Relaxed structures from a DFT study of CFO adsorbed on Rh(211)

They can include metastable forms and reference structures, such as a clean host or a free molecule. Learned potentials proposed many of the starting structures, and made any amorphous part.

A slab (CFORh72), relaxed in rev-vdW-DF2 with the first 36 atoms held:
75
Lattice="10.4379 0 0 -2.0876 10.227 0 0 0 25" pbc="T T F"
Rh 9.394 0.852 6
Rh 7.307 2.557 6
Rh 5.219 4.261 6
Rh 3.131 5.966 6
Rh 1.044 7.67 6
Rh -1.044 9.375 6
Rh 3.479 0 6.778
Rh 1.392 1.704 6.778
Rh -0.696 3.409 6.778
Rh 7.654 5.114 6.778
Rh 5.567 6.818 6.778
Rh 3.479 8.523 6.778
Rh 5.915 0.852 7.556
Rh 3.827 2.557 7.556
Rh 1.74 4.261 7.556
Rh -0.348 5.966 7.556
Rh 8.002 7.67 7.556
Rh 5.915 9.375 7.556
Rh 0 0 8.334
Rh 8.35 1.704 8.334
Rh 6.263 3.409 8.334
Rh 4.175 5.114 8.334
Rh 2.088 6.818 8.334
Rh 0 8.523 8.334
Rh 2.436 0.852 9.112
Rh 0.348 2.557 9.112
Rh 8.698 4.261 9.112
Rh 6.611 5.966 9.112
Rh 4.523 7.67 9.112
Rh 2.436 9.375 9.112
Rh 6.959 0 9.89
Rh 4.871 1.704 9.89
Rh 2.783 3.409 9.89
Rh 0.696 5.114 9.89
Rh -1.392 6.818 9.89
Rh 6.959 8.523 9.89
Rh 9.385 0.839 10.657
Rh 7.29 2.542 10.656
Rh 5.207 4.247 10.655
Rh 3.121 5.952 10.657
Rh 1.031 7.655 10.655
Rh -1.053 9.361 10.661
Rh 1.377 1.685 11.393
Rh 9.72 3.389 11.397
Rh 7.632 5.095 11.399
Rh 5.55 6.798 11.401
Rh 3.461 8.498 11.4
Rh 1.379 10.204 11.396
Rh 5.931 0.837 12.216
Rh 3.832 2.55 12.18
Rh 1.739 4.262 12.178
Rh -0.36 5.972 12.184
Rh 7.998 7.674 12.184
Rh 5.915 9.376 12.181
Rh 10.436 0 13.038
Rh 8.353 1.707 13.026
Rh 6.264 3.406 13.038
Rh 4.174 5.115 13.039
Rh 2.081 6.817 13.038
Rh -0.001 8.526 13.041
Rh 2.42 0.847 13.692
Rh 0.342 2.554 13.693
Rh 8.692 4.256 13.696
Rh 6.603 5.943 13.697
Rh 4.502 7.653 13.695
Rh 2.421 9.369 13.693
Rh 4.819 1.673 14.416
Rh 2.747 3.368 14.415
Rh 0.659 5.072 14.415
Rh 9.008 6.783 14.419
Rh 6.915 8.479 14.472
Rh 4.831 10.216 14.458
C 6.405 9.061 16.257
O 5.469 9.851 16.476
F 7.071 8.639 17.354

A slab (CFORh72), relaxed in rev-vdW-DF2 with the first 36 atoms held:
75
Lattice="10.4379 0 0 -2.0876 10.227 0 0 0 25" pbc="T T F"
Rh 9.394 0.852 6
Rh 7.307 2.557 6
Rh 5.219 4.261 6
Rh 3.131 5.966 6
Rh 1.044 7.67 6
Rh -1.044 9.375 6
Rh 3.479 0 6.778
Rh 1.392 1.704 6.778
Rh -0.696 3.409 6.778
Rh 7.654 5.114 6.778
Rh 5.567 6.818 6.778
Rh 3.479 8.523 6.778
Rh 5.915 0.852 7.556
Rh 3.827 2.557 7.556
Rh 1.74 4.261 7.556
Rh -0.348 5.966 7.556
Rh 8.002 7.67 7.556
Rh 5.915 9.375 7.556
Rh 0 0 8.334
Rh 8.35 1.704 8.334
Rh 6.263 3.409 8.334
Rh 4.175 5.114 8.334
Rh 2.088 6.818 8.334
Rh 0 8.523 8.334
Rh 2.436 0.852 9.112
Rh 0.348 2.557 9.112
Rh 8.698 4.261 9.112
Rh 6.611 5.966 9.112
Rh 4.523 7.67 9.112
Rh 2.436 9.375 9.112
Rh 6.959 0 9.89
Rh 4.871 1.704 9.89
Rh 2.783 3.409 9.89
Rh 0.696 5.114 9.89
Rh -1.392 6.818 9.89
Rh 6.959 8.523 9.89
Rh 7.291 2.542 10.646
Rh 9.389 0.832 10.651
Rh 5.202 4.248 10.653
Rh 3.117 5.951 10.655
Rh 1.031 7.659 10.654
Rh -1.059 9.363 10.664
Rh 1.363 1.666 11.415
Rh 9.726 3.384 11.387
Rh 7.632 5.09 11.388
Rh 5.548 6.794 11.402
Rh 3.464 8.5 11.393
Rh 1.373 10.2 11.401
Rh 5.92 0.847 12.186
Rh 3.821 2.552 12.177
Rh 1.74 4.263 12.174
Rh -0.348 5.968 12.171
Rh 7.999 7.667 12.176
Rh 5.916 9.38 12.172
Rh 8.35 1.738 12.974
Rh 6.256 3.391 13.029
Rh 4.168 5.12 13.031
Rh 2.076 6.836 13.039
Rh -0.016 8.531 13.029
Rh 10.409 0.037 13.225
Rh 2.445 0.84 13.703
Rh 0.352 2.597 13.695
Rh 8.69 4.268 13.686
Rh 6.598 5.899 13.692
Rh 4.495 7.65 13.694
Rh 2.466 9.382 13.701
Rh 4.828 1.678 14.419
Rh 2.763 3.379 14.415
Rh 0.666 5.092 14.412
Rh 9.013 6.765 14.41
Rh 6.907 8.401 14.407
Rh 4.866 10.223 14.46
C 7.578 10.184 15.207
O 8.633 0.598 15.613
F -1.862 10.159 16.148

A slab (CFORh72), relaxed in rev-vdW-DF2 with the first 36 atoms held:
75
Lattice="10.4379 0 0 -2.0876 10.227 0 0 0 25" pbc="T T F"
Rh 9.394 0.852 6
Rh 7.307 2.557 6
Rh 5.219 4.261 6
Rh 3.131 5.966 6
Rh 1.044 7.67 6
Rh -1.044 9.375 6
Rh 3.479 0 6.778
Rh 1.392 1.704 6.778
Rh -0.696 3.409 6.778
Rh 7.654 5.114 6.778
Rh 5.567 6.818 6.778
Rh 3.479 8.523 6.778
Rh 5.915 0.852 7.556
Rh 3.827 2.557 7.556
Rh 1.74 4.261 7.556
Rh -0.348 5.966 7.556
Rh 8.002 7.67 7.556
Rh 5.915 9.375 7.556
Rh 0 0 8.334
Rh 8.35 1.704 8.334
Rh 6.263 3.409 8.334
Rh 4.175 5.114 8.334
Rh 2.088 6.818 8.334
Rh 0 8.523 8.334
Rh 2.436 0.852 9.112
Rh 0.348 2.557 9.112
Rh 8.698 4.261 9.112
Rh 6.611 5.966 9.112
Rh 4.523 7.67 9.112
Rh 2.436 9.375 9.112
Rh 6.959 0 9.89
Rh 4.871 1.704 9.89
Rh 2.783 3.409 9.89
Rh 0.696 5.114 9.89
Rh -1.392 6.818 9.89
Rh 6.959 8.523 9.89
Rh 9.387 0.844 10.655
Rh 7.293 2.544 10.661
Rh 5.206 4.251 10.661
Rh 3.124 5.956 10.659
Rh 1.037 7.657 10.659
Rh -1.054 9.363 10.654
Rh 1.373 1.683 11.392
Rh 9.723 3.385 11.394
Rh 7.631 5.093 11.395
Rh 5.539 6.799 11.414
Rh 3.47 8.493 11.411
Rh 1.382 10.202 11.394
Rh 5.929 0.84 12.195
Rh 3.828 2.552 12.177
Rh 1.738 4.26 12.178
Rh -0.348 5.96 12.175
Rh 7.991 7.671 12.172
Rh 5.913 9.371 12.178
Rh 10.434 0.004 13.037
Rh 8.342 1.694 13.044
Rh 6.264 3.406 13.041
Rh 4.171 5.115 13.041
Rh 2.077 6.812 13.035
Rh -0.004 8.523 13.037
Rh 2.418 0.847 13.689
Rh 0.335 2.545 13.693
Rh 8.692 4.248 13.692
Rh 6.61 5.941 13.691
Rh 2.403 9.379 13.68
Rh 4.506 7.649 13.838
Rh 4.817 1.683 14.413
Rh 2.745 3.365 14.414
Rh 0.656 5.063 14.417
Rh 9.021 6.77 14.407
Rh 6.995 8.475 14.407
Rh 4.834 10.211 14.455
C 4.377 7.926 15.763
O 4.534 9.047 16.284
F 4.113 6.92 16.62

A slab (CFORh72), relaxed in rev-vdW-DF2 with the first 36 atoms held:
75
Lattice="10.4379 0 0 -2.0876 10.227 0 0 0 25" pbc="T T F"
Rh 9.394 0.852 6
Rh 7.307 2.557 6
Rh 5.219 4.261 6
Rh 3.131 5.966 6
Rh 1.044 7.67 6
Rh -1.044 9.375 6
Rh 3.479 0 6.778
Rh 1.392 1.704 6.778
Rh -0.696 3.409 6.778
Rh 7.654 5.114 6.778
Rh 5.567 6.818 6.778
Rh 3.479 8.523 6.778
Rh 5.915 0.852 7.556
Rh 3.827 2.557 7.556
Rh 1.74 4.261 7.556
Rh -0.348 5.966 7.556
Rh 8.002 7.67 7.556
Rh 5.915 9.375 7.556
Rh 0 0 8.334
Rh 8.35 1.704 8.334
Rh 6.263 3.409 8.334
Rh 4.175 5.114 8.334
Rh 2.088 6.818 8.334
Rh 0 8.523 8.334
Rh 2.436 0.852 9.112
Rh 0.348 2.557 9.112
Rh 8.698 4.261 9.112
Rh 6.611 5.966 9.112
Rh 4.523 7.67 9.112
Rh 2.436 9.375 9.112
Rh 6.959 0 9.89
Rh 4.871 1.704 9.89
Rh 2.783 3.409 9.89
Rh 0.696 5.114 9.89
Rh -1.392 6.818 9.89
Rh 6.959 8.523 9.89
Rh 3.116 5.95 10.646
Rh 9.381 0.841 10.654
Rh 7.291 2.545 10.664
Rh 5.214 4.241 10.651
Rh 1.027 7.657 10.653
Rh -1.059 9.36 10.655
Rh 1.376 1.682 11.393
Rh 9.723 3.382 11.401
Rh 7.626 5.074 11.415
Rh 5.55 6.793 11.387
Rh 3.457 8.499 11.388
Rh 1.372 10.203 11.402
Rh 5.911 0.848 12.176
Rh 3.828 2.561 12.172
Rh 1.744 4.255 12.186
Rh -0.355 5.96 12.177
Rh 8.002 7.672 12.174
Rh 5.914 9.377 12.171
Rh 10.425 0.017 13.039
Rh 8.334 1.712 13.029
Rh 4.174 5.147 12.973
Rh 2.08 6.8 13.028
Rh -0.008 8.529 13.031
Rh 6.233 3.446 13.225
Rh 2.406 0.832 13.694
Rh 0.378 2.564 13.701
Rh 8.707 4.248 13.703
Rh 6.614 6.005 13.695
Rh 4.514 7.676 13.686
Rh 2.422 9.307 13.691
Rh 4.819 1.581 14.406
Rh 0.652 5.087 14.419
Rh 9.025 6.787 14.415
Rh 6.928 8.5 14.412
Rh 4.838 10.173 14.41
Rh 2.779 3.405 14.46
C 5.493 3.363 15.208
O 4.46 4 15.618
F 6.493 3.337 16.148

A slab (CFORh72), relaxed in rev-vdW-DF2 with the first 36 atoms held:
75
Lattice="10.4379 0 0 -2.0876 10.227 0 0 0 25" pbc="T T F"
Rh 9.394 0.852 6
Rh 7.307 2.557 6
Rh 5.219 4.261 6
Rh 3.131 5.966 6
Rh 1.044 7.67 6
Rh -1.044 9.375 6
Rh 3.479 0 6.778
Rh 1.392 1.704 6.778
Rh -0.696 3.409 6.778
Rh 7.654 5.114 6.778
Rh 5.567 6.818 6.778
Rh 3.479 8.523 6.778
Rh 5.915 0.852 7.556
Rh 3.827 2.557 7.556
Rh 1.74 4.261 7.556
Rh -0.348 5.966 7.556
Rh 8.002 7.67 7.556
Rh 5.915 9.375 7.556
Rh 0 0 8.334
Rh 8.35 1.704 8.334
Rh 6.263 3.409 8.334
Rh 4.175 5.114 8.334
Rh 2.088 6.818 8.334
Rh 0 8.523 8.334
Rh 2.436 0.852 9.112
Rh 0.348 2.557 9.112
Rh 8.698 4.261 9.112
Rh 6.611 5.966 9.112
Rh 4.523 7.67 9.112
Rh 2.436 9.375 9.112
Rh 6.959 0 9.89
Rh 4.871 1.704 9.89
Rh 2.783 3.409 9.89
Rh 0.696 5.114 9.89
Rh -1.392 6.818 9.89
Rh 6.959 8.523 9.89
Rh 9.385 0.84 10.654
Rh 7.294 2.545 10.655
Rh 5.208 4.248 10.656
Rh 3.122 5.952 10.655
Rh 1.033 7.659 10.654
Rh -1.051 9.366 10.655
Rh 1.372 1.682 11.398
Rh 9.719 3.392 11.393
Rh 7.622 5.099 11.423
Rh 5.559 6.784 11.422
Rh 3.466 8.496 11.393
Rh 1.374 10.203 11.398
Rh 5.916 0.847 12.178
Rh 3.824 2.554 12.176
Rh 1.734 4.263 12.178
Rh -0.356 5.968 12.169
Rh 8.009 7.679 12.183
Rh 5.918 9.369 12.168
Rh 0.003 0.003 13.031
Rh 8.355 1.698 13.033
Rh 6.261 3.396 13.031
Rh 4.162 5.109 13.031
Rh 2.08 6.822 13.033
Rh 0.002 8.527 13.031
Rh 2.434 0.851 13.702
Rh 0.344 2.554 13.694
Rh 8.704 4.239 13.688
Rh 6.583 5.932 13.742
Rh 4.5 7.672 13.687
Rh 2.432 9.371 13.694
Rh 4.841 1.666 14.414
Rh 2.752 3.372 14.414
Rh 0.664 5.081 14.411
Rh 4.845 10.19 14.411
Rh 9.04 6.797 14.479
Rh 6.937 8.515 14.476
O 6.684 6.062 15.893
C 7.485 7.048 15.857
F 7.866 7.515 17.088
